Relaxed structures from a DFT study of the aqueous equilibrium [Sn(OH)6]²⁻ + H3PO4 ⇌ [Sn(HPO4)(OH)4(H2O)]²⁻ + H2O; ligand, in any protonation state: phosphate

They can include metastable forms and fragments. Learned potentials proposed many of the starting structures.

A dissolved species (7 H, 9 O, 1 P and 1 Sn atoms, charge -2, singlet), relaxed in B3LYP-D4 in a continuum of water:
18
pbc="F F F"
Sn 0.001 -0.914 -0.083
O 1.349 0.698 0.131
P 0.999 2.187 0.48
O 0.315 2.108 1.945
O -0.059 2.688 -0.507
O 2.227 3.039 0.602
O -1.001 -0.137 1.556
O -1.233 0.568 -1.286
O -1.534 -2.195 -0.565
O 1.047 -1.323 -1.798
O 1.061 -2.145 1.156
H -0.3 1.312 1.955
H -1.954 -0.083 1.385
H -1.114 0.434 -2.241
H -0.831 1.492 -1.066
H -1.403 -3.039 -0.106
H 0.662 -2.108 -2.216
H 1.769 -2.582 0.659

A dissolved species (7 H, 9 O, 1 P and 1 Sn atoms, charge -2, singlet), relaxed in B3LYP-D4 in a continuum of water:
18
pbc="F F F"
Sn -0.042 -0.501 -0.773
O 0.354 -0.622 1.373
P 0.182 0.538 2.371
O -1.337 1.007 2.266
O 0.531 0.256 3.789
O 1.061 1.747 1.818
O 0.968 1.346 -0.712
O -0.594 -0.332 -2.754
O -1.006 -2.291 -0.45
O 1.782 -1.382 -1.15
O -1.764 0.568 -0.223
H -1.642 0.908 1.29
H 1.102 1.702 0.791
H 1.852 1.252 -1.098
H 0.117 -0.674 -3.317
H -1.414 -2.579 -1.281
H 1.666 -2.342 -1.219
H -1.816 1.398 -0.721

A dissolved species (5 H, 8 O, 1 P and 1 Sn atoms, charge -2, singlet), relaxed in B3LYP-D4 in a continuum of water:
15
pbc="F F F"
Sn -0.462 0.295 -0.455
O 1.007 -1.369 -0.367
P 1.969 -0.637 0.621
O 1.473 0.836 0.488
O 3.429 -0.887 0.462
O 1.541 -1.116 2.105
O 0.314 0.701 -2.304
O -0.971 -0.21 1.5
O -1.257 2.169 -0.318
O -2.008 -0.852 -1.137
H 0.571 -0.917 2.19
H -0.175 1.435 -2.706
H -1.717 -0.829 1.499
H -1.724 2.266 0.527
H -1.99 -0.884 -2.106

A dissolved species (5 H, 8 O, 1 P and 1 Sn atoms, charge -2, singlet), relaxed in B3LYP-D4 in a continuum of water:
15
pbc="F F F"
Sn -0.113 0.017 0.736
O 1.614 0.504 -0.417
P 0.85 1.453 -1.455
O -0.506 1.609 -0.613
O 0.54 0.647 -2.717
O 1.553 2.764 -1.683
O -0.645 -1.219 -1.223
O 0.78 -1.675 1.412
O -2.04 -0.346 1.25
O 0.265 1.277 2.279
H -2.468 -0.891 0.572
H -0.186 -2.074 -1.237
H 0.161 -2.174 1.968
H 0.435 0.777 3.093
H -0.239 -0.67 -1.964

A dissolved species with 12 outer waters (31 H, 21 O, 1 P and 1 Sn atoms, charge -2, singlet), relaxed in B3LYP-D4 in a continuum of water:
54
pbc="F F F"
Sn 0.361 -1.338 0.401
O 1.09 0.664 0.262
P 0.219 1.951 0.479
O -0.374 1.805 1.966
O -0.951 1.924 -0.507
O 1.056 3.201 0.435
O -0.981 -0.671 1.823
O -1.001 -0.63 -1.197
O -0.597 -3.153 0.224
O 1.715 -1.869 -1.046
O 1.653 -1.8 1.928
H -0.692 0.835 2.07
H -1.926 -0.738 1.533
H -0.599 -0.624 -2.12
H -1.145 0.343 -1.006
H -0.606 -3.606 1.082
H 1.758 -2.837 -1.085
H 2.561 -1.85 1.591
O -0.051 -0.245 -3.648
H 0.909 -0.458 -3.659
H -0.083 0.741 -3.548
O -0.222 2.446 -3.104
H -0.571 2.294 -2.193
H 0.665 2.835 -2.922
O -3.176 -2.979 -0.552
H -3.161 -2.777 -1.5
H -2.215 -3.054 -0.294
O 2.18 3.506 -2.109
H 2.712 2.686 -1.984
H 1.743 3.581 -1.23
O -3.571 1.812 0.231
H -2.635 1.863 -0.083
H -3.52 2.25 1.107
O -1.279 -2.53 3.868
H -0.544 -3.158 3.699
H -1.163 -1.848 3.164
O 2.64 -0.792 -3.24
H 2.319 -1.278 -2.422
H 3.193 -1.419 -3.729
O 3.741 2.961 1.022
H 4.02 2.374 0.3
H 2.771 3.06 0.865
O 3.366 1.109 -1.322
H 3.296 0.481 -2.072
H 2.586 0.897 -0.761
O 1.008 -4.063 3.204
H 1.297 -3.259 2.686
H 0.868 -4.753 2.539
O -3.632 -0.809 1.129
H -3.682 0.074 0.691
H -3.569 -1.488 0.42
O -2.801 3.045 2.661
H -3.077 2.613 3.484
H -1.911 2.674 2.471

A dissolved species with 12 outer waters (31 H, 21 O, 1 P and 1 Sn atoms, charge -2, singlet), relaxed in B3LYP-D4 in a continuum of water:
54
pbc="F F F"
Sn 0.948 -0.364 -0.955
O 1.29 -0.103 1.165
P 1.22 1.241 1.903
O -0.249 1.812 1.674
O 1.523 1.2 3.365
O 2.21 2.241 1.177
O 1.872 1.496 -1.261
O 0.411 -0.591 -2.95
O 0.04 -2.138 -0.414
O 2.797 -1.231 -1.148
O -0.811 0.715 -0.562
H -0.607 1.468 0.772
H 2.174 2.069 0.164
H 2.73 1.365 -1.715
H 1.187 -0.545 -3.53
H -0.511 -2.454 -1.162
H 2.769 -2.185 -0.947
H -1.012 1.341 -1.274
O -3.09 -0.499 0.194
H -2.264 -0.011 -0.068
H -2.736 -1.257 0.712
O 4.359 0.507 -2.421
H 4.274 0.382 -3.378
H 3.891 -0.271 -2.016
O -0.243 -0.097 5.021
H -0.003 0.119 5.935
H 0.447 0.342 4.466
O -1.329 -2.71 -2.888
H -2.158 -2.188 -2.784
H -0.658 -2.015 -3.091
O -4.326 0.81 2.341
H -3.561 1.067 2.903
H -3.914 0.376 1.56
O -1.624 -2.352 1.658
H -0.952 -2.3 0.92
H -1.874 -3.286 1.706
O -1.624 0.983 -3.634
H -1.734 0.999 -4.597
H -0.846 0.378 -3.464
O -2.089 1.635 3.799
H -1.587 0.991 4.347
H -1.485 1.784 3.042
O 0.247 3.085 -2.837
H 0.837 2.519 -2.281
H -0.427 2.466 -3.18
O -3.466 -0.914 -2.552
H -2.911 -0.186 -2.909
H -3.417 -0.808 -1.574
O 2.049 -3.935 -0.183
H 1.242 -3.356 -0.246
H 1.939 -4.592 -0.886
O 3.836 2.27 4.392
H 3.014 1.893 3.999
H 4.201 2.832 3.693
